Relaxed surfaces of Lu2Ca9O12 (C2/m)

Miller indices refer to the conventional cell with roughly a = 16.5 Å, b = 6.8 Å, c = 11.7 Å, beta = 90.1°. A slab's termination, or an adsorbate's site, needn't be the most stable one. Unless it was free, the lattice is the bulk crystal's, which may come from another functional.

A (10-1) slab (54 Ca, 12 Lu and 72 O atoms), relaxed in r2SCAN with the first 46 atoms held:
138
Lattice="6.7907 0 0 0 20.1422 0 0 0 27.4319" pbc="T T F"
Ca 3.395 1.651 12.394
O 1.741 3.349 12.427
O 5.05 3.349 12.427
Ca 0 5.003 12.399
O 1.67 6.763 12.416
O 5.121 6.763 12.416
Lu 0 8.339 12.423
O 1.492 9.946 12.426
O 5.299 9.946 12.426
Lu 0 11.733 12.434
O 1.373 13.42 12.427
O 5.418 13.42 12.427
Lu 0 15.107 12.42
O 1.492 16.894 12.428
O 5.299 16.894 12.428
Ca 3.395 18.37 12.387
Lu 0 18.501 12.43
O 1.67 20.077 12.438
O 5.121 20.077 12.438
Ca 0 1.695 12.455
Ca 3.395 5.047 12.46
Ca 3.395 8.47 12.466
O 0 5.015 14.635
O 0 8.371 14.576
O 0 11.707 14.711
Ca 1.81 13.423 14.655
Ca 4.981 13.423 14.655
O 0 15.099 14.701
Ca 1.698 10.059 14.81
Ca 5.093 10.059 14.81
Ca 1.743 16.725 14.77
Ca 5.047 16.725 14.77
O 3.395 18.437 14.763
O 0 18.481 14.763
Ca 1.698 20.13 14.81
Ca 5.093 20.13 14.81
O 3.395 1.637 14.858
O 0 1.681 14.857
Ca 1.652 3.393 14.851
Ca 5.139 3.393 14.851
O 3.395 5.019 14.92
O 3.395 8.411 14.91
Ca 1.585 6.695 14.965
Ca 5.205 6.695 14.965
O 3.395 11.747 15.044
O 3.395 15.104 14.986
Ca 0 4.848 7.614
Ca 3.395 11.75 7.619
Lu 3.395 1.635 7.706
O 1.934 3.537 7.723
O 4.857 3.537 7.723
O 1.757 6.682 7.696
O 5.034 6.682 7.696
Ca 0 8.408 7.687
Ca 3.395 8.441 7.68
O 1.668 10.062 7.706
O 5.123 10.062 7.706
Ca 0 11.822 7.745
O 1.718 13.482 7.697
O 5.073 13.482 7.697
Ca 0 15.275 7.667
O 1.926 16.624 7.732
O 4.865 16.624 7.732
Lu 3.395 18.461 7.72
O 2.067 20.135 7.722
O 4.723 20.135 7.722
Lu 3.395 5.084 7.806
Lu 3.395 15.051 7.756
O 3.395 11.743 9.831
O 3.395 15.077 9.834
O 3.395 1.685 9.909
O 3.395 18.426 9.924
Ca 1.567 20.135 9.867
Ca 5.224 20.135 9.867
Ca 1.64 3.288 10.002
Ca 5.151 3.288 10.002
O 0 5.016 9.977
O 3.395 5.08 9.971
Ca 1.682 6.726 10.037
Ca 5.108 6.726 10.037
Ca 1.687 16.784 10.04
Ca 5.104 16.784 10.04
O 0 8.364 10.08
O 3.395 8.404 10.05
Ca 1.753 10.128 10.076
Ca 5.038 10.128 10.076
O 0 11.741 10.144
O 0 15.134 10.136
O 0 1.693 10.231
Ca 1.796 13.419 10.186
Ca 4.995 13.419 10.186
O 0 18.459 10.291
O 1.749 0.032 17.202
O 5.042 0.032 17.202
Lu 3.395 1.64 17.213
Ca 0 1.782 17.208
O 1.901 3.215 17.201
O 4.889 3.215 17.201
Lu 3.395 5.041 17.21
O 2.007 6.7 17.196
O 4.783 6.7 17.196
Lu 3.395 8.387 17.201
O 1.891 10.169 17.205
O 4.9 10.169 17.205
Ca 0 11.635 17.166
Lu 3.395 11.767 17.218
O 1.723 13.356 17.227
O 5.067 13.356 17.227
Ca 0 15.038 17.157
Ca 3.395 15.085 17.228
O 1.674 16.777 17.21
O 5.117 16.777 17.21
Ca 0 18.439 17.185
Ca 3.395 18.407 17.193
O 3.395 1.616 19.421
O 3.395 4.981 19.394
Ca 1.563 6.709 19.43
Ca 5.228 6.709 19.43
O 3.395 8.406 19.388
O 0 1.66 19.514
Ca 1.639 3.425 19.541
Ca 5.152 3.425 19.541
Ca 1.638 9.983 19.535
Ca 5.153 9.983 19.535
O 0 11.729 19.5
O 3.395 11.772 19.474
O 0 15.085 19.515
O 3.395 18.448 19.53
O 0 18.461 19.522
Ca 1.682 13.391 19.581
Ca 5.109 13.391 19.581
O 3.395 15.097 19.579
Ca 1.692 16.756 19.564
Ca 5.098 16.756 19.564
Ca 1.686 20.128 19.568
Ca 5.105 20.128 19.568
O 0 4.992 19.793
O 0 8.396 19.804

A (010) slab (72 Ca, 16 Lu and 96 O atoms), relaxed in r2SCAN:
184
Lattice="11.6524 0 0 0.0743 16.482 0 0 0 29.046" pbc="T T F"
Ca 5.544 4.156 7.848
Ca 11.21 4.16 7.762
Ca 10.093 15.194 7.817
O 0.045 0.025 7.894
Ca 1.943 1.397 7.873
Ca 7.68 1.374 7.855
O 3.701 2.75 7.94
O 9.605 2.684 7.918
O 7.444 5.153 7.917
Ca 4.186 15.062 7.895
O 6.044 16.412 7.943
O 2.337 13.924 7.995
O 8.848 0.003 9.25
O 0.782 2.823 9.176
Ca 6.84 6.804 9.321
Lu 10.653 1.422 9.44
O 6.767 2.681 9.404
Lu 8.581 4.151 9.362
O 10.501 5.174 9.415
O 3.395 8.442 9.436
Lu 2.9 12.445 9.447
O 10.725 13.902 9.391
Lu 1.113 15.062 9.357
O 2.926 16.476 9.393
Ca 4.813 1.368 9.472
O 4.799 5.309 9.526
Ca 5.099 9.7 9.507
Ca 2.876 4.111 9.571
O 8.49 8.095 9.589
O 6.968 11.119 9.584
O 1.251 11.28 9.591
Ca 8.889 12.153 9.591
O 4.916 13.863 9.563
Ca 6.85 15.153 9.64
Ca 1.865 9.465 10.635
O 0.033 0.029 10.709
Ca 9.921 6.985 10.714
O 9.636 2.738 10.891
Ca 3.88 6.917 10.913
O 2.055 13.726 10.905
Ca 7.879 9.559 11.027
O 3.976 11.121 10.991
O 7.793 5.357 11.063
O 5.866 8.254 11.145
Ca 0.065 12.361 11.084
Ca 5.905 12.399 11.085
O 7.936 13.696 11.129
O 5.838 0.008 11.18
O 3.826 2.749 11.207
Ca 5.825 4.103 11.181
Ca 11.631 4.099 11.153
Ca 7.826 1.357 11.269
O 1.997 5.364 11.304
O 9.72 11.098 11.33
Ca 3.902 15.135 11.279
Ca 9.959 15.192 11.307
Ca 1.827 1.213 11.387
O 0.06 8.235 11.36
Ca 6.908 6.888 12.727
O 6.863 2.737 12.833
O 1.172 2.849 12.82
Ca 8.847 4.088 12.803
O 4.855 5.403 12.828
O 10.814 5.496 12.797
Lu 1.015 6.874 12.75
O 2.874 8.156 12.778
O 8.89 8.319 12.835
Ca 4.845 9.602 12.757
Lu 10.76 9.608 12.754
O 0.914 10.996 12.839
Ca 2.884 12.384 12.808
O 8.683 16.382 12.828
O 3.053 0.095 12.894
Ca 4.896 1.369 12.911
Lu 2.947 4.095 12.854
O 6.879 11.077 12.86
Lu 8.774 12.391 12.866
O 10.548 13.633 12.851
O 4.869 13.748 12.863
Ca 6.844 15.111 12.933
O 0.057 8.238 14.139
O 2.034 5.399 14.312
O 9.703 11.086 14.314
O 5.877 8.241 14.425
Ca 1.841 1.299 14.538
Ca 7.854 1.365 14.538
O 3.856 2.803 14.536
Ca 5.843 4.123 14.536
Ca 11.67 4.131 14.535
O 7.832 5.44 14.519
Ca 3.863 6.875 14.48
Ca 9.875 6.961 14.548
Ca 1.878 9.54 14.508
Ca 7.892 9.606 14.508
O 3.893 11.044 14.51
Ca 5.88 12.364 14.51
Ca 11.707 12.372 14.511
O 7.869 13.681 14.527
Ca 9.913 15.202 14.498
O 5.84 0 14.621
Ca 3.9 15.115 14.566
O 9.666 2.845 14.732
O 2.071 13.64 14.734
O 0.094 16.479 14.907
Ca 6.806 6.87 16.113
Ca 4.933 9.61 16.135
O 8.853 0.078 16.211
O 0.877 2.755 16.207
O 6.841 2.836 16.186
Ca 2.847 4.143 16.238
Lu 8.736 4.15 16.18
O 10.511 5.392 16.195
O 4.832 5.507 16.183
O 8.645 8.141 16.218
O 3.09 8.335 16.152
O 6.9 10.978 16.213
O 1.21 11.09 16.226
Lu 2.984 12.336 16.192
Ca 8.884 12.329 16.243
O 4.893 13.644 16.218
O 10.851 13.737 16.249
Ca 4.808 1.361 16.289
Lu 10.723 1.367 16.292
Lu 1.052 15.115 16.296
Ca 6.945 15.129 16.319
O 2.911 16.397 16.268
O 9.682 2.857 17.716
Ca 9.922 6.951 17.739
Ca 1.864 9.454 17.659
O 2.034 13.605 17.742
O 0.097 16.476 17.686
Ca 3.865 6.894 17.767
Ca 7.863 9.598 17.777
O 3.863 10.99 17.84
O 5.829 0.013 17.901
O 7.899 5.455 17.917
O 5.875 8.249 17.866
Ca 5.862 12.344 17.865
Ca 11.668 12.34 17.893
Ca 7.842 1.318 18.019
Ca 0.028 4.12 17.962
Ca 5.868 4.159 17.961
O 7.83 13.598 17.983
O 3.939 2.88 18.055
O 2.018 5.485 18.141
Ca 3.917 15.158 18.133
O 9.673 10.979 18.155
O 0.07 8.27 18.337
Ca 9.958 15.226 18.332
Ca 1.828 1.224 18.411
Ca 6.813 6.912 19.406
Ca 5.062 1.459 19.539
O 6.931 2.878 19.462
O 1.214 3.039 19.455
Ca 8.852 3.912 19.455
O 4.879 5.622 19.483
Ca 2.914 12.352 19.475
O 4.836 13.55 19.52
O 8.527 16.336 19.457
O 3.358 0.201 19.61
Lu 2.863 4.204 19.599
Ca 4.85 9.609 19.574
Lu 10.69 9.663 19.606
O 6.804 10.922 19.642
O 10.538 13.415 19.632
O 10.688 5.661 19.656
Lu 1.076 6.821 19.689
O 2.889 8.235 19.653
Lu 8.618 12.392 19.684
Ca 6.877 15.045 19.725
O 8.885 8.244 19.796
O 0.819 11.064 19.87
O 2.299 5.683 21.051
O 6.007 8.171 21.103
O 9.642 10.925 21.128
O 3.739 10.991 21.106
O 7.481 13.394 21.129
Ca 4.149 6.821 21.151
Ca 10.056 6.953 21.229
O 0.082 8.266 21.152
Ca 1.98 9.638 21.173
Ca 7.717 9.615 21.192
Ca 5.581 12.397 21.198
Ca 11.247 12.401 21.284

A (111) slab (36 Ca, 8 Lu and 48 O atoms), relaxed in r2SCAN with the first 34 atoms held:
92
Lattice="8.9131 0 0 2.5383 13.2457 0 0 0 26.2725" pbc="T T F"
Ca 5.75 1.493 11.305
Ca 6.341 4.741 11.251
Ca 7.019 8.116 11.305
Ca 7.697 11.49 11.36
O 5.121 6.719 11.749
O 3.807 0.233 11.801
O 5.78 10.074 11.817
O 4.481 3.404 11.998
Lu 2.569 2.096 12.229
Ca 3.197 5.38 12.154
Ca 3.825 8.69 12.207
Ca 4.332 12.109 12.343
O 0.77 0.889 12.422
O 2.637 10.533 12.647
O 1.343 3.969 12.667
O 1.899 7.35 12.721
Ca 8.919 5.982 13.129
Ca 9.583 9.399 13.143
Ca 8.327 2.531 13.212
O 6.944 4.64 13.6
O 7.59 8.004 13.6
O 6.251 1.548 13.657
O 8.107 11.153 13.71
Lu 6.328 9.915 14.041
Ca 4.457 0 14.067
Lu 5.124 3.331 14.093
Ca 5.726 6.623 14.067
O 3.345 2.093 14.424
O 3.861 5.242 14.534
O 4.507 8.605 14.534
O 5.201 11.697 14.477
Ca 3.124 10.715 14.922
Ca 1.868 3.847 14.991
Ca 2.532 7.263 15.005
Ca 2.823 12.336 7.641
Ca 1.62 5.727 7.71
O 10.02 11.161 8.039
O 8.776 4.561 8.138
O 9.355 7.505 8.108
O 8.104 0.849 8.188
Ca 6.944 2.999 8.484
Ca 8.403 9.574 8.48
Lu 8.829 12.893 8.637
Lu 7.624 6.319 8.707
O 5.221 1.44 8.968
O 5.926 5.085 8.978
O 6.44 8.226 9.012
O 7.033 11.62 9.032
Ca 3.251 0.446 9.492
Ca 4.494 6.841 9.512
Ca 5.199 10.176 9.572
O 2.466 5.712 9.74
O 3.785 12.251 9.668
O 3.335 8.879 9.952
O 1.819 2.071 10.123
Ca 9.679 4.112 10.279
Lu 8.92 0.914 10.373
Ca 10.267 7.601 10.359
Ca 10.874 10.781 10.432
O 9.547 12.82 10.595
O 7.697 2.737 10.686
O 8.254 6.154 10.733
O 8.931 9.518 10.727
O 9.556 5.851 15.34
O 8.837 2.686 15.365
O 10.116 9.296 15.391
O 10.678 12.347 15.71
Ca 7.115 1.097 15.797
Ca 7.661 4.602 15.997
Ca 8.232 7.817 16.105
Lu 8.868 11.13 16.089
O 6.254 6.502 16.244
O 6.944 9.845 16.152
O 7.61 13.029 16.212
O 5.707 3.133 16.424
Ca 3.75 1.695 16.731
Ca 4.408 5.193 16.813
Ca 5.062 8.467 16.833
Ca 5.667 11.775 16.804
O 2.648 3.703 17.159
O 3.257 7.098 17.192
O 3.814 10.496 17.2
O 1.992 0.339 17.5
Ca 0.81 2.309 17.518
Lu 2.521 12.366 17.664
Ca 1.224 5.681 17.817
Ca 1.891 9.024 17.822
O 7.901 1.052 18.001
O 9.233 7.578 17.984
O 9.821 11.029 17.968
O 8.421 4.095 18.094
Ca 6.816 2.813 18.515

A (20-1) slab (36 Ca, 8 Lu and 48 O atoms), relaxed in r2SCAN with the first 46 atoms held:
92
Lattice="6.7907 0 0 3.3953 14.2418 0 0 0 30.2894" pbc="T T F"
O 3.395 11.847 11.927
Lu 3.395 4.714 12.044
Ca 6.791 4.852 12.04
O 6.791 11.946 12.194
Ca 5.205 10.253 12.445
Ca 8.376 10.253 12.445
O 1.726 3.227 12.564
O 5.065 3.227 12.564
Ca 3.395 1.562 13.138
O 3.395 8.654 13.072
Ca 6.791 1.625 13.18
O 6.791 8.803 13.373
O 1.655 0.013 13.717
O 5.136 0.013 13.717
Ca 5.093 7.134 13.717
Ca 8.488 7.134 13.717
O 3.395 5.466 14.062
Ca 3.395 12.644 14.255
Ca 6.791 12.706 14.297
O 6.791 5.614 14.363
O 5.121 11.042 14.871
O 8.461 11.042 14.871
Ca 1.81 4.016 14.99
Ca 4.981 4.016 14.99
O 3.395 2.322 15.241
Ca 3.395 9.416 15.395
Lu 6.791 9.554 15.391
O 6.791 2.422 15.508
O 5.299 8.039 15.927
O 8.282 8.039 15.927
Ca 1.743 0.866 15.987
Ca 5.047 0.866 15.987
Lu 6.791 6.353 16.517
O 3.395 13.455 16.581
O 6.791 13.497 16.566
O 1.373 4.765 17.089
O 5.418 4.765 17.089
Ca 5.093 11.886 17.089
Ca 8.488 11.886 17.089
O 3.395 10.275 17.611
O 6.791 10.316 17.596
Lu 6.791 3.178 17.66
Ca 5.047 8.664 18.19
Ca 8.534 8.664 18.19
O 1.492 1.491 18.251
O 5.299 1.491 18.251
O 3.395 10.016 7.859
O 6.791 7.036 8.338
Ca 5.05 8.531 8.25
Ca 8.532 8.531 8.25
O 3.395 7.082 8.856
Ca 1.643 5.511 9.241
Ca 5.147 5.511 9.241
O 6.791 3.991 9.843
Lu 3.395 10.81 9.758
O 3.395 3.967 9.868
O 4.801 9.436 10.315
O 8.78 9.436 10.315
Ca 1.685 2.366 10.363
Ca 5.106 2.366 10.363
O 3.395 0.813 10.909
O 6.791 0.825 10.957
Lu 3.395 7.803 11.003
O 1.897 6.231 11.443
O 4.894 6.231 11.443
Ca 5.125 13.521 11.543
Ca 8.456 13.521 11.543
O 6.791 7.132 18.606
Ca 3.395 0.066 18.701
O 3.395 7.234 18.909
Lu 6.791 0.011 18.991
Ca 1.797 5.528 19.235
Ca 4.993 5.528 19.235
O 5.085 12.692 19.223
O 8.497 12.692 19.223
O 6.791 3.979 19.75
Ca 3.395 11.086 19.887
Ca 6.791 11.12 19.875
O 3.395 4.063 20.129
O 5.12 9.581 20.347
O 8.461 9.581 20.347
Ca 1.571 2.523 20.656
Ca 5.22 2.523 20.656
O 6.791 0.975 20.784
Ca 6.791 7.956 20.927
Ca 3.395 8.017 21.02
O 1.728 6.49 21.49
O 5.063 6.49 21.49
Lu 3.395 4.868 22.082
Ca 6.791 4.973 22.308
O 1.752 3.697 22.507
O 5.038 3.697 22.507
